Relaxed surfaces of Lu4Si3Ni3I (P-6m2)

Miller indices refer to the conventional cell with roughly a = 4.0 Å, c = 15.4 Å. A slab's termination, or an adsorbate's site, needn't be the most stable one. Unless it was free, the lattice is the bulk crystal's, which may come from another functional.

A (0001) slab (1 I, 4 Lu, 3 Ni and 3 Si atoms), relaxed in r2SCAN with the first 5 atoms held:
11
Lattice="3.9709 0 0 -1.9854 3.4389 0 0 0 28.4864" pbc="T T F"
Ni 0 2.293 11.533
Si 1.985 1.146 11.746
Lu 0 0 13.622
Ni 1.985 1.146 15.452
Si 0 2.293 15.452
I 1.985 1.146 7.802
Lu 0 0 9.889
Lu 0 0 17.259
Si 1.985 1.146 19.153
Ni 0 2.293 19.343
Lu 0 0 20.797

A (0001) slab (2 I, 8 Lu, 6 Ni and 6 Si atoms), relaxed in r2SCAN:
22
Lattice="3.9709 0 0 0 6.8777 0 0 0 30.904" pbc="T T F"
I 1.985 1.205 7.804
Lu 0 0.112 10.059
Lu 1.985 3.311 10.107
Ni 0 2.29 11.632
Si 0 4.601 11.624
Ni 1.985 5.723 11.553
Si 1.985 1.121 11.872
Lu 1.985 3.484 13.627
Lu 0 6.818 13.648
Ni 1.985 1.139 15.43
Si 0 2.287 15.41
Ni 0 4.578 15.474
Si 1.985 5.726 15.494
Lu 0 0.045 17.277
Lu 1.985 3.379 17.256
Si 0 4.559 19.032
Si 1.985 1.163 19.28
Ni 1.985 5.728 19.272
Ni 0 2.284 19.351
Lu 1.985 3.551 20.845
Lu 0 6.75 20.797
I 0 4.644 23.1

A (2 0 -2 11) slab (10 I, 40 Lu, 30 Ni and 30 Si atoms), relaxed in r2SCAN with the first 45 atoms held:
110
Lattice="3.9709 0 0 1.9854 49.1159 0 0 0 27.4166" pbc="T T F"
Ni 1.985 16.905 11.552
Si 1.985 34.99 11.824
Si 1.985 29.095 11.894
Lu 1.985 32.058 11.877
Lu 3.971 18.742 11.973
I 1.985 47.049 12.007
Ni 3.971 3.96 12.096
Si 3.971 15.886 12.119
Lu 3.971 1.241 12.407
Lu 3.971 37.04 12.502
Ni 3.971 34.108 12.555
Ni 3.971 40.139 12.649
Si 1.985 9.108 12.921
Si 1.985 3.213 12.991
Lu 1.985 6.176 12.974
I 1.985 21.167 13.104
Lu 1.985 41.975 13.069
Ni 1.985 27.194 13.193
Si 1.985 39.12 13.216
Lu 1.985 24.474 13.503
Lu 3.971 11.158 13.599
Ni 3.971 8.225 13.652
Ni 3.971 14.257 13.746
Si 3.971 32.342 14.018
Si 3.971 26.447 14.088
Lu 3.971 29.409 14.071
Lu 1.985 16.093 14.166
I 3.971 44.4 14.2
Ni 1.985 1.311 14.289
Si 1.985 13.238 14.313
Lu 3.971 47.708 14.6
Ni 1.985 31.459 14.749
Lu 1.985 34.392 14.696
Ni 1.985 37.49 14.843
Si 3.971 6.46 15.114
Si 3.971 0.564 15.184
Lu 3.971 3.527 15.167
I 3.971 18.518 15.297
Lu 3.971 39.327 15.263
Ni 3.971 24.545 15.386
Si 3.971 36.472 15.41
Lu 3.971 21.826 15.697
Ni 1.985 5.577 15.845
Lu 1.985 8.51 15.792
Ni 1.985 11.608 15.939
I 3.971 3.933 7.472
Lu 3.971 6.902 8.227
Lu 1.985 11.775 8.409
Si 1.985 14.552 8.635
I 1.985 26.816 8.617
Si 1.985 8.879 8.89
Ni 3.971 10 8.946
Ni 3.971 13.558 9.079
Lu 1.985 29.795 9.183
Ni 1.985 32.625 9.207
Lu 3.971 16.432 9.32
Ni 3.971 19.556 9.576
Si 3.971 31.759 9.637
Si 3.971 37.571 9.666
Si 1.985 18.471 9.793
Lu 3.971 34.682 9.785
I 1.985 0.821 9.891
Ni 1.985 6.748 9.986
Lu 1.985 21.262 9.96
Lu 1.985 3.873 10.074
Ni 1.985 36.642 10.204
Lu 1.985 39.54 10.395
Si 3.971 11.715 10.543
Ni 1.985 42.725 10.658
Si 3.971 5.805 10.815
I 3.971 23.855 10.82
Si 3.971 41.635 10.872
Ni 1.985 10.563 10.959
Ni 3.971 29.901 10.977
Lu 3.971 8.602 11.065
Lu 3.971 44.438 11.067
Lu 3.971 27.127 11.202
Lu 1.985 13.719 11.423
Lu 1.985 26.969 16.023
Lu 3.971 13.528 16.338
Si 1.985 23.877 16.412
Si 1.985 29.815 16.464
I 1.985 41.703 16.51
Si 3.971 10.644 16.57
Ni 1.985 47.797 16.57
Lu 3.971 31.86 16.674
Lu 1.985 45.167 16.67
Ni 3.971 34.739 17.066
Lu 1.985 0.828 17.195
Ni 3.971 28.852 17.208
Si 3.971 46.95 17.347
Si 1.985 3.792 17.393
Lu 1.985 36.523 17.393
I 1.985 15.809 17.637
Ni 1.985 21.766 17.615
Lu 1.985 19.137 17.676
Si 1.985 33.751 17.739
Ni 3.971 2.933 17.764
Lu 3.971 5.91 17.897
Ni 3.971 8.855 18.112
Ni 1.985 25.516 18.105
Si 3.971 26.648 18.236
Si 3.971 20.863 18.404
Lu 3.971 23.717 18.422
Lu 1.985 10.628 18.534
Si 1.985 7.858 18.602
Ni 1.985 31.481 18.677
Lu 1.985 28.43 19.146
Si 3.971 30.394 19.133
Lu 3.971 33.172 19.571

A (11-22) slab (6 I, 24 Lu, 18 Ni and 18 Si atoms), relaxed in r2SCAN:
66
Lattice="6.8777 0 0 0 16.1595 0 0 0 27.5237" pbc="T T F"
Lu 0.075 10.699 7.659
Si 4.447 11.833 7.888
I 1.209 7.87 8.227
Ni 2.217 12.482 8.267
Lu 6.474 13.807 8.419
Si 2.342 14.839 8.759
Ni 4.425 15.831 9.294
Lu 3.325 9.798 9.413
Lu 0.33 0.704 9.649
Si 4.683 2.11 9.701
Ni 5.69 11.18 9.876
Ni 2.429 2.48 10.045
Si 1.083 11.696 10.053
Lu 6.769 3.959 10.294
I 4.811 6.582 10.562
Lu 3.612 12.974 10.578
Ni 1.119 14.271 10.719
Si 5.735 14.816 10.945
Lu 0.004 9.115 11.191
Lu 3.383 0.279 11.57
Ni 2.246 10.486 11.72
Si 4.546 10.565 11.841
Si 1.157 2.11 11.928
Ni 5.747 2.269 11.938
Lu 3.514 3.722 12.042
Lu 6.725 12.419 12.479
I 1.325 6.069 12.614
Si 2.205 14.135 12.774
Ni 4.547 14.243 12.817
Lu 3.429 8.415 13.283
Lu 0.009 15.979 13.308
Ni 5.736 9.854 13.659
Si 1.138 10.062 13.683
Si 4.577 1.707 13.84
Ni 2.297 1.914 13.865
Lu 6.868 3.354 14.24
Lu 3.448 11.949 14.216
Ni 1.108 13.685 14.706
Si 5.643 13.793 14.75
I 4.763 5.7 14.91
Lu 3.286 15.509 15.045
Lu 0.075 8.046 15.482
Ni 2.308 9.499 15.586
Si 4.596 9.658 15.596
Si 1.107 1.203 15.683
Ni 5.685 1.283 15.804
Lu 6.822 11.49 15.953
Lu 3.443 2.654 16.333
Si 2.296 13.112 16.578
Ni 4.558 13.657 16.804
Lu 0.173 14.954 16.946
I 1.372 5.187 16.961
Lu 3.33 7.809 17.229
Si 4.522 0.073 17.47
Ni 5.868 9.288 17.479
Ni 2.251 0.589 17.647
Si 1.245 9.658 17.823
Lu 3.769 11.065 17.875
Lu 6.764 1.97 18.111
Ni 0.986 12.097 18.229
Si 5.781 13.089 18.765
Lu 3.035 14.121 19.104
I 4.648 3.899 19.297
Ni 5.655 15.446 19.257
Si 1.009 16.095 19.636
Lu 3.514 1.07 19.865

A (10-12) slab (4 I, 16 Lu, 12 Ni and 12 Si atoms), relaxed in r2SCAN with the first 16 atoms held:
44
Lattice="3.9709 0 0 0 17.1075 0 0 0 27.6254" pbc="T T F"
Si 1.985 1.089 11.735
Si 0 10.027 11.904
Lu 0 16.018 12.03
Lu 1.985 8.002 12.267
Si 1.985 13.882 12.344
I 1.985 4.867 13.394
Ni 0 13.421 13.394
Lu 0 2.192 13.472
Lu 1.985 11.285 13.708
Ni 1.985 0.363 13.92
Ni 0 8.91 13.917
Si 0 16.814 14.884
Si 1.985 8.645 15.053
Lu 1.985 14.635 15.179
Lu 0 6.62 15.416
Si 0 12.499 15.493
Ni 1.985 2.589 7.669
Ni 0 12.94 8.429
Si 0 2.234 8.514
Si 1.985 11.968 8.868
Lu 1.985 0.145 9.054
Lu 0 9.829 9.106
Si 0 15.125 9.171
Ni 1.985 14.25 9.772
Lu 1.985 3.52 10.135
I 0 6.317 10.057
Ni 0 1.658 10.713
Ni 1.985 10.398 10.701
Lu 0 12.578 10.897
I 0 3.48 16.525
Lu 1.985 0.833 16.59
Ni 1.985 12.07 16.557
Lu 0 9.882 16.864
Ni 1.985 7.53 17.073
Ni 0 16.12 17.062
Lu 1.985 5.215 18.233
Lu 0 13.401 18.179
Si 1.985 15.524 18.191
Si 0 7.143 18.305
Si 1.985 11.323 18.685
Lu 0 17.018 19.411
Ni 0 10.762 19.506
Lu 1.985 8.741 19.578
I 1.985 2.299 19.884

A (10-11) slab (4 I, 16 Lu, 12 Ni and 12 Si atoms), relaxed in r2SCAN with the first 17 atoms held:
44
Lattice="3.9709 0 0 1.9854 16.0371 0 0 0 28.0714" pbc="T T F"
Si 3.971 14.316 11.819
Lu 3.971 3.814 11.861
Si 1.985 10.451 12.144
Ni 1.985 2.107 12.66
Lu 3.971 8.536 12.898
Ni 1.985 14.071 12.939
Si 3.971 1.654 13.734
Lu 3.971 12.038 13.666
Ni 1.985 9.751 14.338
Lu 3.971 15.612 14.451
I 3.971 5.683 14.618
Lu 1.985 3.076 15.22
Si 1.985 13.579 15.178
Si 3.971 9.713 15.503
Ni 3.971 1.37 16.019
Lu 1.985 7.799 16.256
Ni 3.971 13.333 16.298
I 3.971 7.46 7.88
Lu 1.985 0.984 8.037
Ni 1.985 12.678 8.158
Si 1.985 14.985 8.466
Lu 1.985 4.447 8.615
Si 3.971 11.816 8.795
Ni 3.971 2.746 9.207
Ni 3.971 14.19 9.242
Lu 1.985 9.669 9.305
Si 1.985 2.36 10.429
Lu 1.985 12.752 10.653
Ni 3.971 10.594 10.89
Lu 3.971 0.309 11.106
I 1.985 6.377 11.269
Si 1.985 1.004 17.133
Lu 1.985 11.333 17.052
Lu 1.985 14.999 17.44
Ni 3.971 9.094 17.715
Si 3.971 13.27 18.588
Lu 3.971 1.8 18.973
Si 1.985 9.013 19.005
Lu 3.971 7.093 19.322
Ni 3.971 15.921 19.319
I 1.985 4.631 19.495
Ni 1.985 13.073 19.6
Lu 3.971 10.873 19.938
Si 1.985 15.295 20.257

A (10-16) slab (5 I, 20 Lu, 15 Ni and 15 Si atoms), relaxed in r2SCAN with the first 27 atoms held:
55
Lattice="3.9709 0 0 0 25.9054 0 0 0 27.3721" pbc="T T F"
Ni 0 7.645 11.435
I 1.985 20.598 11.435
Lu 0 10.578 11.506
Ni 1.985 0.711 11.779
Ni 0 13.667 11.784
Lu 1.985 23.886 11.974
Si 1.985 12.625 12.307
Lu 1.985 15.484 12.282
Si 0 25.832 12.642
Lu 0 2.887 12.75
Si 0 5.819 12.821
Ni 1.985 4.906 13.514
I 0 17.859 13.514
Lu 1.985 7.839 13.585
Ni 1.985 10.928 13.863
Ni 0 23.877 13.858
Lu 0 21.147 14.053
Si 0 9.886 14.387
Lu 0 12.745 14.361
Si 1.985 23.093 14.721
Lu 1.985 0.148 14.829
Si 1.985 3.08 14.9
Ni 0 2.167 15.593
I 1.985 15.12 15.593
Lu 0 5.1 15.665
Ni 0 8.189 15.943
Ni 1.985 21.138 15.937
Lu 1.985 3.922 7.953
Lu 0 8.674 8.54
Si 0 5.758 8.612
Ni 1.985 6.861 8.736
Si 0 11.46 8.748
Ni 1.985 10.449 9.209
Lu 1.985 13.297 9.518
Ni 0 3.582 9.692
Lu 0 0.77 9.934
Ni 1.985 16.398 9.909
Si 0 15.301 10.1
Lu 0 18.066 10.396
Si 1.985 2.658 10.489
Si 1.985 8.49 10.563
Lu 1.985 5.51 10.889
Lu 1.985 18.488 16.012
Si 1.985 7.144 16.453
Lu 1.985 10.079 16.547
Si 0 20.269 16.734
Lu 0 23.285 16.73
Si 0 0.35 17.069
Ni 1.985 25.38 17.404
I 0 12.205 17.572
Lu 1.985 2.471 17.661
Ni 1.985 5.365 17.949
Si 0 4.456 18.484
Lu 0 7.313 18.529
I 1.985 9.219 19.857

A (21-35) slab (9 I, 36 Lu, 27 Ni and 27 Si atoms), relaxed in r2SCAN with the first 35 atoms held:
99
Lattice="10.5059 0 0 -2.2513 16.9587 0 0 0 25.7657" pbc="T T F"
Si 6.754 0.601 10.942
Ni 1.501 9.188 11.222
I 0 4.91 11.323
Lu 6.003 7.475 11.449
Si 5.253 13.306 11.523
Lu -0.75 11.284 11.622
Si 3.752 9.219 11.703
Ni 0.75 0.465 11.824
Lu 3.002 15.162 11.824
Ni 7.504 13.14 11.923
Lu 9.005 2.012 11.997
Si 3.002 0.103 12.143
Ni 8.255 8.69 12.422
I 6.754 4.412 12.523
Lu 2.251 6.977 12.65
Si 1.501 12.808 12.724
Lu 6.003 10.786 12.823
Si 0 8.72 12.904
Lu -0.75 14.664 13.025
Ni 5.253 16.926 13.025
Ni 3.752 12.642 13.124
Lu 5.253 1.514 13.198
Si 7.504 16.563 13.343
Ni 4.503 8.192 13.623
I 3.002 3.913 13.724
Lu 9.005 6.479 13.85
Si 8.255 12.31 13.924
Lu 2.251 10.288 14.023
Si 6.754 8.222 14.105
Lu 6.003 14.166 14.225
Ni 1.501 16.428 14.225
Ni 0 12.144 14.324
Lu 1.501 1.016 14.398
Si 3.752 16.065 14.544
Ni 0.75 7.694 14.823
I 0.897 6.918 7.643
Lu 9.57 2.712 7.935
Lu 6.729 9.503 7.864
Si 7.624 16.862 7.882
I 7.603 5.124 8.013
Lu -0.328 12.844 7.983
Ni 1.444 1.383 8.196
Si 4.521 11.232 8.258
Ni 2.355 11.938 8.346
Si 3.744 1.375 8.38
Ni 8.217 14.763 8.508
Lu 3.769 16.45 8.502
Si 2.173 14.154 8.935
Lu 2.952 8.801 8.97
Ni 8.975 10.522 8.957
Ni 8.22 1.082 9.267
Lu 5.963 2.794 9.321
Si 0.765 10.623 9.325
Lu 6.864 12.352 9.311
Ni 4.327 13.505 9.326
Lu 0.045 16.074 9.508
Si -0.002 1.079 9.874
I 3.928 5.407 9.99
Ni 5.258 9.733 10.009
Lu -0.6 8.168 10.058
Si -1.465 13.788 10.364
Si 7.501 9.682 10.501
Ni 0.777 13.223 10.5
Ni 4.507 0.86 10.585
Lu 2.333 2.497 10.58
Lu 3.083 11.669 10.742
Lu 6.743 15.625 10.708
Lu 9.056 9.841 14.98
Si 4.464 11.818 15.137
Lu 2.304 13.739 15.108
Lu 5.255 6.031 15.201
Si 2.968 7.797 15.232
Ni 6.721 11.528 15.497
Ni 8.276 15.888 15.456
Lu 8.24 0.438 15.623
I 10.01 3.376 15.608
Si 0 15.408 15.668
Ni 7.536 7.808 16.306
Lu 5.105 9.316 16.313
Lu 1.477 5.789 16.409
I 6.238 2.886 16.464
Si 0.658 11.501 16.472
Lu 8.75 12.953 16.563
Ni 4.519 15.179 16.587
Si -0.643 7.61 16.704
Ni 2.894 11.755 16.897
Lu 2.27 16.534 16.941
Si 6.775 15.048 17.037
Ni 3.741 7.044 17.196
Lu 8.062 5.527 17.349
Ni 0.815 13.818 17.272
Ni -0.81 9.884 17.404
Si 7.478 10.363 17.383
Lu 1.824 9.055 17.451
Lu 5.511 12.568 17.674
Si 5.838 6.933 17.849
Si 3.019 13.884 17.857
Lu -1.198 15.846 18.008
I 2.74 1.192 18.903

A (11-23) slab (6 I, 24 Lu, 18 Ni and 18 Si atoms), relaxed in r2SCAN with the first 29 atoms held:
66
Lattice="6.8777 0 0 3.4389 16.7583 0 0 0 28.3678" pbc="T T F"
Ni 2.293 9.567 11.863
Si 4.585 9.766 11.939
Lu 3.439 15.646 12.051
I 1.146 5.204 12.328
Lu 6.878 11.52 12.606
Si 4.585 0.642 12.717
Ni 2.293 0.841 12.793
Lu 3.439 7.463 13.187
Lu 6.878 2.238 13.325
Ni 4.585 13.23 13.256
Si 9.17 13.23 13.256
Ni 5.731 8.861 13.719
Si 8.024 9.06 13.794
Lu 6.878 14.94 13.906
I 4.585 4.498 14.184
Lu 3.439 10.814 14.461
Ni 5.731 0.135 14.649
Si 4.585 16.694 14.573
Lu 6.878 6.758 15.043
Si 5.731 12.524 15.112
Ni 8.024 12.524 15.112
Lu 3.439 1.532 15.18
Ni 2.293 8.155 15.575
Si 4.585 8.354 15.65
Lu 3.439 14.234 15.762
I 1.146 3.792 16.04
Lu 6.878 10.108 16.317
Si 8.024 15.988 16.429
Ni 5.731 16.188 16.505
Lu 7.049 10.247 7.638
Si 4.516 11.237 8.136
Ni 9.175 11.83 8.553
Lu 6.64 13.052 9.007
Si 9.259 14.23 9.298
Lu 3.49 9.013 9.483
Ni 4.496 15.2 9.841
Ni 5.745 10.412 10.011
I 4.559 6.112 10.132
Si 8.067 10.559 10.115
Lu 7.187 16.274 10.291
Si 1.268 0.965 10.548
Lu 3.581 12.211 10.904
Ni 5.9 1.316 11.003
Lu 6.851 8.212 11.294
Ni 8.077 13.906 11.334
Lu 3.331 2.733 11.39
Si 5.756 14.01 11.429
Si 9.202 11.741 16.94
Lu 3.329 6.255 16.985
Ni 4.644 11.923 17.075
Lu 6.879 0.769 17.161
Ni 5.905 7.689 17.365
Lu 7.041 13.531 17.459
Si 8.149 8.033 17.822
I 4.562 2.905 18.059
Lu 3.752 9.502 18.066
Si 4.631 15.03 18.177
Ni 9.192 15.338 18.341
Ni 7.941 10.574 18.535
Lu 3.41 0.022 18.883
Si 5.821 11.53 19.096
Lu 3.175 12.682 19.413
Ni 5.764 13.911 19.807
Si 7.964 14.548 20.219
I 1.233 1.718 20.368
Lu 3.601 15.671 20.616

A (21-34) slab (9 I, 36 Lu, 27 Ni and 27 Si atoms), relaxed in r2SCAN with the first 33 atoms held:
99
Lattice="10.5059 0 0 4.5025 16.5043 0 0 0 25.5871" pbc="T T F"
Ni 1.501 2.355 11.323
Ni 9.005 10.601 11.321
Si 12.757 14.73 11.322
Lu 9.756 3.91 11.383
Lu 6.003 0.099 11.487
Lu 6.754 12.721 11.568
Si 3.752 2.016 11.667
I 7.504 6.341 11.733
Lu 3.002 8.909 11.672
Ni 4.503 14.594 11.733
Si 11.256 10.667 11.799
Ni 8.255 1.945 12.556
Lu 6.003 3.501 12.616
Ni 5.253 10.191 12.554
Si 9.005 14.321 12.555
Lu 6.754 16.194 12.721
Lu 13.508 12.311 12.801
Si 10.506 1.607 12.901
Lu 9.756 8.499 12.906
I 3.752 5.932 12.967
Si 7.504 10.257 13.033
Ni 11.256 14.184 12.967
Ni 4.503 1.536 13.79
Lu 2.251 3.091 13.85
Ni 12.007 9.782 13.788
Si 5.253 13.911 13.789
Lu 9.756 11.902 14.035
Lu 13.508 15.784 13.954
Si 6.754 1.197 14.134
Lu 6.003 8.09 14.139
I 10.506 5.523 14.2
Ni 7.504 13.775 14.2
Si 3.752 9.848 14.266
I 8.709 4.734 5.843
Lu 10.227 2.201 6.635
Ni 2.351 2.64 7.655
Si 13.582 16.397 7.729
Si 4.574 3.045 7.81
Lu 7.263 13.958 7.941
Lu 6.556 1.018 8.006
Lu 3.912 10.518 8.04
Si 12.076 12.068 8.092
Ni 9.915 12.842 8.14
Ni 0.728 0.113 8.345
Lu 7.05 4.188 8.361
I 5.082 7.566 8.499
Si 9.751 15.124 8.689
Ni 8.972 2.32 8.8
Ni 5.995 11.831 9.042
Lu 3.775 13.682 9.064
Ni 12.036 15.185 9.097
Lu 3.265 0.75 9.195
Si 0.732 2.439 9.172
Lu 10.576 9.925 9.191
Si 8.289 11.597 9.232
Lu 2.951 4.141 9.883
Ni 5.253 2.675 10.038
I 11.426 6.786 10.085
Ni 12.779 11.051 10.087
Si 5.977 15.165 10.07
Lu 6.743 9.465 10.363
Ni 8.246 14.851 10.441
Lu 9.669 0.417 10.549
Si 7.452 2.424 10.481
Lu 10.596 13.075 10.547
Si 4.477 11.175 10.641
Lu 9.82 15.431 14.856
Ni 0.749 1.143 15.023
Ni 8.246 9.389 15.006
Lu 6.006 11.494 15.06
Si 11.976 13.459 15.062
Lu 8.997 2.647 15.196
Si 2.984 0.673 15.431
Lu 2.253 7.741 15.392
Si 10.478 9.5 15.424
Ni 3.739 13.263 15.437
I 6.704 5.248 15.668
Ni 7.513 0.472 16.229
Lu 5.797 14.895 16.342
Ni 4.569 9.205 16.368
Lu 12.758 11.026 16.445
Si 8.155 13.245 16.368
Lu 5.265 1.815 16.504
Si 9.756 0.354 16.683
Lu 9.06 7.476 16.711
Ni 10.391 13.569 16.798
Si 6.862 9.331 16.909
Ni 8.437 15.545 16.951
Lu 1.392 2.018 17.317
Ni 11.292 8.839 17.4
Ni 6.698 11.702 17.441
Lu 9.315 10.863 17.529
Si 4.559 12.452 17.466
Lu 13.056 14.452 17.525
Si 10.591 15.741 17.584
Lu 5.168 7.158 17.73
I 9.938 4.378 17.867
Si 2.885 8.523 18.012
I 3.806 3.991 18.182

A (21-33) slab (9 I, 36 Lu, 27 Ni and 27 Si atoms), relaxed in r2SCAN with the first 33 atoms held:
99
Lattice="10.5059 0 0 0.7504 16.1421 0 0 0 26.2255" pbc="T T F"
Lu 2.251 8.376 11.412
Si 10.506 10.138 11.404
Lu 9.005 3.37 11.505
Ni 0.75 1.815 11.564
I 6.754 5.821 11.668
Si 3.002 1.503 11.933
Si 8.255 13.84 11.879
Lu 6.003 15.72 11.9
Ni 4.503 9.722 12.193
Lu 2.251 11.855 12.278
Ni 10.506 13.735 12.299
Lu 9.005 8.062 12.673
Si 6.754 9.824 12.665
Ni 7.504 1.501 12.825
Lu 5.253 3.056 12.766
I 3.002 5.507 12.93
Si 4.503 13.526 13.14
Si 9.756 1.189 13.194
Lu 2.251 15.406 13.162
Ni 0.75 9.408 13.455
Lu 9.005 11.541 13.539
Ni 6.754 13.421 13.56
Lu 5.253 7.748 13.934
Si 3.002 9.511 13.926
Lu 1.501 2.742 14.027
Ni 3.752 1.187 14.087
I 9.756 5.193 14.191
Si 0.75 13.212 14.401
Lu 9.005 15.092 14.423
Si 6.003 0.875 14.456
Ni 7.504 9.094 14.716
Lu 5.253 11.227 14.8
Ni 3.002 13.107 14.822
I 7.965 3.721 5.886
Lu 9.508 1.28 6.888
Si 0.876 10.992 7.527
Lu 3.33 9.788 7.703
Ni 1.613 1.753 7.898
Si 3.83 2.214 8.019
I 4.488 6.893 8.197
Si 9.103 15.215 8.182
Lu 5.806 0.18 8.343
Lu 6.32 3.371 8.436
Lu 2.683 12.915 8.473
Ni 5.232 11.537 8.745
Lu 9.727 9.244 8.821
Ni 0.751 15.535 8.765
Si 7.441 10.928 8.888
Ni 8.232 1.536 9.036
Si 5.267 13.953 9.165
Si 10.491 1.74 9.413
Lu 2.546 0.019 9.599
Lu 9.823 12.563 9.631
Ni 7.563 14.104 9.619
Ni 1.532 10.424 9.71
Lu 2.208 3.475 9.999
I 10.708 6.128 9.985
Lu 5.986 8.839 10.1
Si 3.756 10.623 10.241
Ni 4.517 2.01 10.259
Si 1.482 14.196 10.631
Si 6.715 1.811 10.711
Ni 8.261 10.065 10.904
Lu 9.686 15.951 10.948
Ni 3.773 13.84 10.97
Lu 6.091 12.132 11.225
Si 9.751 9.261 15.246
Ni 10.495 0.881 15.353
Lu 8.229 2.426 15.385
Lu 1.481 7.619 15.433
Lu 5.288 14.831 15.356
I 5.987 4.868 15.699
Si 7.44 12.918 15.68
Si 2.227 0.472 15.802
Lu 1.607 10.988 15.791
Ni 3.777 8.823 15.981
Ni 9.706 12.69 16.056
Si 5.996 8.935 16.362
Ni 6.739 0.329 16.604
Lu 4.525 1.764 16.718
Lu 8.356 7.296 16.667
Lu 1.244 14.362 16.88
Si 8.983 0.238 17.067
Si 3.619 12.8 17.069
Lu 8.047 10.664 17.219
Ni 10.621 9.496 17.44
Ni 5.872 13.134 17.447
Ni 3.896 15.126 17.44
Lu 0.63 1.929 17.573
Lu 4.404 7.092 17.806
Si 2.323 9.007 17.855
I 9.296 4.413 17.962
Si 6.058 15.376 18.038
Si 10.426 11.83 18.106
Lu 8.511 14.039 18.068
Ni 2.115 11.317 18.218
I 3.007 4.05 18.271
Ni 6.646 8.492 18.431
Lu 4.739 10.511 18.354

A (21-32) slab (8 I, 32 Lu, 24 Ni and 24 Si atoms), relaxed in r2SCAN with the first 34 atoms held:
88
Lattice="10.5059 0 0 -3.0017 15.8783 0 0 0 25.4016" pbc="T T F"
Lu 6.003 0.954 10.784
Lu -0.75 9.473 10.88
Si 5.253 14.956 10.911
I 3.752 6.946 11.339
Ni 7.504 14.885 11.339
Lu 6.003 4.49 11.37
Lu -0.75 13.009 11.467
Ni 8.255 2.944 11.553
Ni 1.501 10.877 11.552
Si 0 2.663 11.946
Si 3.752 11.016 12.014
Lu 2.251 0.741 12.066
Lu 6.003 9.26 12.162
Si 1.501 14.743 12.194
I 0 6.733 12.621
Ni 3.752 14.672 12.621
Lu 2.251 4.277 12.653
Lu 6.003 12.796 12.749
Ni 4.503 2.731 12.835
Ni 8.255 10.664 12.834
Si 6.754 2.45 13.228
Lu 9.005 0.528 13.348
Si 0 10.803 13.297
Lu 2.251 9.047 13.444
Si -2.251 14.531 13.476
Lu 9.005 4.065 13.935
I 6.754 6.52 13.903
Ni 0 14.46 13.903
Lu 2.251 12.584 14.031
Ni 0.75 2.519 14.118
Ni 4.503 10.451 14.116
Si 3.002 2.238 14.51
Lu 5.253 0.315 14.63
Si 6.754 10.591 14.579
I 3.678 7.585 7.445
Lu -0.233 13.489 7.837
Ni 9.192 3.276 7.903
Si 0.911 3.273 8.072
Ni 2.384 12.655 8.1
Si 4.589 12.116 8.244
Si 2.159 14.97 8.316
Lu 6.762 10.185 8.353
Lu 3.105 1.387 8.45
Lu 3.118 4.793 8.764
Ni 4.325 14.396 8.764
Ni 5.251 3.198 9.125
Ni -1.51 11.45 9.088
Lu 6.945 13.387 9.108
Si 7.476 3.069 9.331
Si 0.764 11.371 9.327
Lu 3.122 9.904 9.397
Lu 9.777 1.237 9.585
I 7.808 7.286 9.615
Si -1.505 15.209 9.617
Lu -0.757 4.64 9.978
Ni 0.743 15.158 10.071
Ni 1.511 3.177 10.307
Ni 5.276 11.126 10.28
Lu 2.941 13.146 10.511
Si 3.735 2.849 10.735
Si 7.506 11.212 10.795
Lu -1.555 8.929 14.775
Si 4.477 14.321 14.754
Lu -1.438 12.384 14.98
Ni 6.76 14.225 15.217
Ni 7.503 2.264 15.386
Lu 5.27 3.695 15.428
I 2.908 6.241 15.436
Ni 0.733 10.352 15.444
Si 9.811 2.007 15.84
Lu -1.477 15.861 15.826
Si 3.041 10.24 15.901
Lu 5.437 8.798 16.135
Si 0.754 13.94 16.189
Lu 5.008 12.188 16.428
Lu 1.572 3.501 16.458
Ni 2.909 14.694 16.497
Ni 3.882 1.768 16.569
Ni 7.528 10.953 16.738
Lu 5.497 15.688 16.997
Lu 1.25 8.52 17.111
Si 6.087 1.311 17.19
Si -0.854 10.323 17.167
Si 7.5 13.296 17.192
Ni -0.82 12.657 17.348
Lu 8.034 3.342 17.558
I 6.142 5.846 17.751
I -0.125 5.672 17.949
